Relaxed structures: Fm-3m Cu(111) on Pbcn V2C(010)

4 cells of Cu(111) on 1 of V2C(010), with [1-21] along [100]; the film is strained by +3.0% and −1.0% in the plane and −0.5% along its normal. The learned potential PET-MAD placed the film on the substrate, for up to three pairs of terminations. DFT then relaxed up to 6 Å on each side of the interface, with the rest of the substrate held and the rest of the film rigid, and the same atoms of each slab alone.

The interface (10 C, 24 Cu and 20 V atoms), relaxed in r2SCAN+rVV10:
54
Lattice="4.5037 0 0 0 4.997 0 0 0 38.4" pbc="T T F"
C 0.001 1.245 6.74
V 3.382 2.794 6.868
V 1.121 4.696 6.869
V 3.278 0.342 8.081
V 1.227 2.15 8.08
C 0.001 3.744 8.162
C 2.252 1.246 9.593
V 3.417 2.862 9.636
V 1.085 4.627 9.638
V 3.404 0.373 10.974
V 1.099 2.122 10.972
C 2.252 3.745 11.018
C 0 1.249 12.439
V 3.341 2.877 12.487
V 1.162 4.618 12.487
V 3.341 0.379 13.828
V 1.162 2.12 13.828
C 0 3.748 13.876
C 2.251 1.25 15.305
V 3.41 2.883 15.356
V 1.092 4.614 15.356
V 3.411 0.383 16.688
V 1.089 2.118 16.687
C 2.25 3.749 16.741
C 4.501 1.252 18.172
V 3.307 2.857 18.241
V 1.193 4.646 18.239
V 3.332 0.36 19.49
V 1.165 2.147 19.49
C 0.003 3.753 19.567
Cu 3.37 3.033 21.083
Cu 1.177 4.438 21.082
Cu 3.453 0.666 21.822
Cu 1.236 1.801 21.822
Cu 0.173 3.122 23.509
Cu 2.421 4.252 23.464
Cu 0.319 0.576 23.738
Cu 2.572 1.819 23.767
Cu 1.68 3.083 25.646
Cu 3.929 4.304 25.634
Cu 1.744 0.552 25.695
Cu 3.999 1.831 25.706
Cu 3.169 0.569 27.709
Cu 0.917 1.818 27.709
Cu 3.169 3.067 27.709
Cu 0.917 4.317 27.709
Cu 0.131 0.564 29.728
Cu 2.383 1.813 29.728
Cu 0.131 3.062 29.728
Cu 2.383 4.311 29.728
Cu 1.603 0.564 31.737
Cu 3.855 1.813 31.737
Cu 1.603 3.062 31.737
Cu 3.855 4.312 31.737

The slab of Pbcn V2C(010) alone (10 C and 20 V atoms), relaxed in r2SCAN+rVV10:
30
Lattice="4.5037 0 0 0 4.997 0 0 0 25.92" pbc="T T F"
C 0.001 1.245 6.538
V 3.382 2.794 6.666
V 1.121 4.696 6.668
V 3.278 0.342 7.879
V 1.227 2.15 7.878
C 0.001 3.744 7.96
C 2.252 1.246 9.392
V 3.417 2.862 9.434
V 1.085 4.627 9.437
V 3.404 0.373 10.773
V 1.099 2.122 10.77
C 2.252 3.745 10.817
C 0 1.249 12.238
V 3.341 2.877 12.286
V 1.162 4.618 12.286
V 3.341 0.379 13.626
V 1.162 2.12 13.626
C 0 3.748 13.674
C 2.252 1.249 15.104
V 3.41 2.881 15.156
V 1.093 4.615 15.156
V 3.405 0.38 16.492
V 1.099 2.119 16.492
C 2.252 3.748 16.538
C 0 1.249 17.953
V 3.279 2.834 18.057
V 1.224 4.662 18.057
V 3.419 0.349 19.284
V 1.085 2.15 19.285
C 0 3.748 19.306

The strained slab of Fm-3m Cu(111) alone (24 Cu atoms), relaxed in r2SCAN+rVV10:
24
Lattice="4.5037 0 0 0 4.997 0 0 0 24" pbc="T T F"
Cu 3.302 0.573 6.945
Cu 1.05 1.823 6.945
Cu 3.303 3.071 6.945
Cu 1.05 4.321 6.945
Cu 0.261 0.575 8.951
Cu 2.513 1.823 8.951
Cu 0.262 3.073 8.953
Cu 2.514 4.321 8.952
Cu 1.715 0.572 10.983
Cu 3.967 1.823 10.983
Cu 1.716 3.071 10.984
Cu 3.968 4.321 10.984
Cu 3.173 0.571 13.012
Cu 0.921 1.82 13.012
Cu 3.173 3.07 13.012
Cu 0.921 4.319 13.012
Cu 0.135 0.566 15.03
Cu 2.387 1.815 15.03
Cu 0.135 3.064 15.03
Cu 2.387 4.314 15.03
Cu 1.606 0.566 17.04
Cu 3.858 1.815 17.04
Cu 1.606 3.064 17.04
Cu 3.858 4.314 17.04

The interface (10 C, 24 Cu and 20 V atoms), relaxed in r2SCAN+rVV10:
54
Lattice="4.5037 0 0 0 4.997 0 0 0 38.4" pbc="T T F"
C 0 3.747 6.699
V 3.554 0.379 6.886
V 0.926 2.102 6.896
C 2.25 1.245 8.124
V 3.391 2.885 8.188
V 1.112 4.599 8.187
V 3.391 0.372 9.566
V 1.112 2.123 9.567
C 2.251 3.746 9.625
C 0.001 1.248 11.022
V 3.359 2.872 11.077
V 1.147 4.622 11.079
V 3.341 0.379 12.412
V 1.162 2.12 12.412
C 0 3.748 12.46
C 2.252 1.249 13.892
V 3.414 2.877 13.94
V 1.09 4.618 13.94
V 3.409 0.377 15.277
V 1.093 2.119 15.278
C 2.25 3.747 15.322
C 4.503 1.249 16.737
V 3.35 2.888 16.792
V 1.148 4.604 16.794
V 3.377 0.392 18.154
V 1.12 2.105 18.16
C 4.497 3.745 18.213
V 3.222 2.924 19.501
V 1.266 4.578 19.491
C 2.258 1.246 19.621
Cu 3.435 0.555 21.111
Cu 1.121 1.914 21.14
Cu 3.492 3.168 21.839
Cu 1.196 4.3 21.828
Cu 0.184 0.711 23.484
Cu 2.444 1.852 23.551
Cu 0.326 3.145 23.777
Cu 2.575 4.397 23.751
Cu 1.681 0.659 25.653
Cu 3.937 1.881 25.666
Cu 1.749 3.136 25.723
Cu 3.998 4.407 25.711
Cu 3.17 0.647 27.725
Cu 0.918 1.896 27.725
Cu 3.17 3.146 27.725
Cu 0.918 4.395 27.725
Cu 0.133 0.641 29.744
Cu 2.384 1.891 29.744
Cu 0.133 3.14 29.744
Cu 2.384 4.389 29.744
Cu 1.604 0.642 31.753
Cu 3.856 1.891 31.753
Cu 1.604 3.14 31.753
Cu 3.856 4.39 31.753

The slab of Pbcn V2C(010) alone (10 C and 20 V atoms), relaxed in r2SCAN+rVV10:
30
Lattice="4.5037 0 0 0 4.997 0 0 0 26.88" pbc="T T F"
C 0 3.747 6.963
V 3.554 0.379 7.15
V 0.926 2.102 7.16
C 2.25 1.245 8.388
V 3.391 2.885 8.452
V 1.112 4.599 8.451
V 3.391 0.372 9.83
V 1.112 2.123 9.831
C 2.251 3.746 9.889
C 0.001 1.248 11.285
V 3.359 2.872 11.341
V 1.147 4.622 11.343
V 3.341 0.379 12.676
V 1.162 2.12 12.676
C 0 3.748 12.724
C 2.252 1.249 14.156
V 3.414 2.877 14.204
V 1.09 4.618 14.204
V 3.41 0.379 15.541
V 1.095 2.12 15.542
C 2.252 3.748 15.586
C 0 1.25 16.998
V 3.357 2.897 17.064
V 1.148 4.6 17.065
V 3.355 0.388 18.407
V 1.147 2.112 18.407
C 0 3.749 18.509
V 3.211 2.849 19.726
V 1.29 4.65 19.729
C 2.251 1.251 19.892
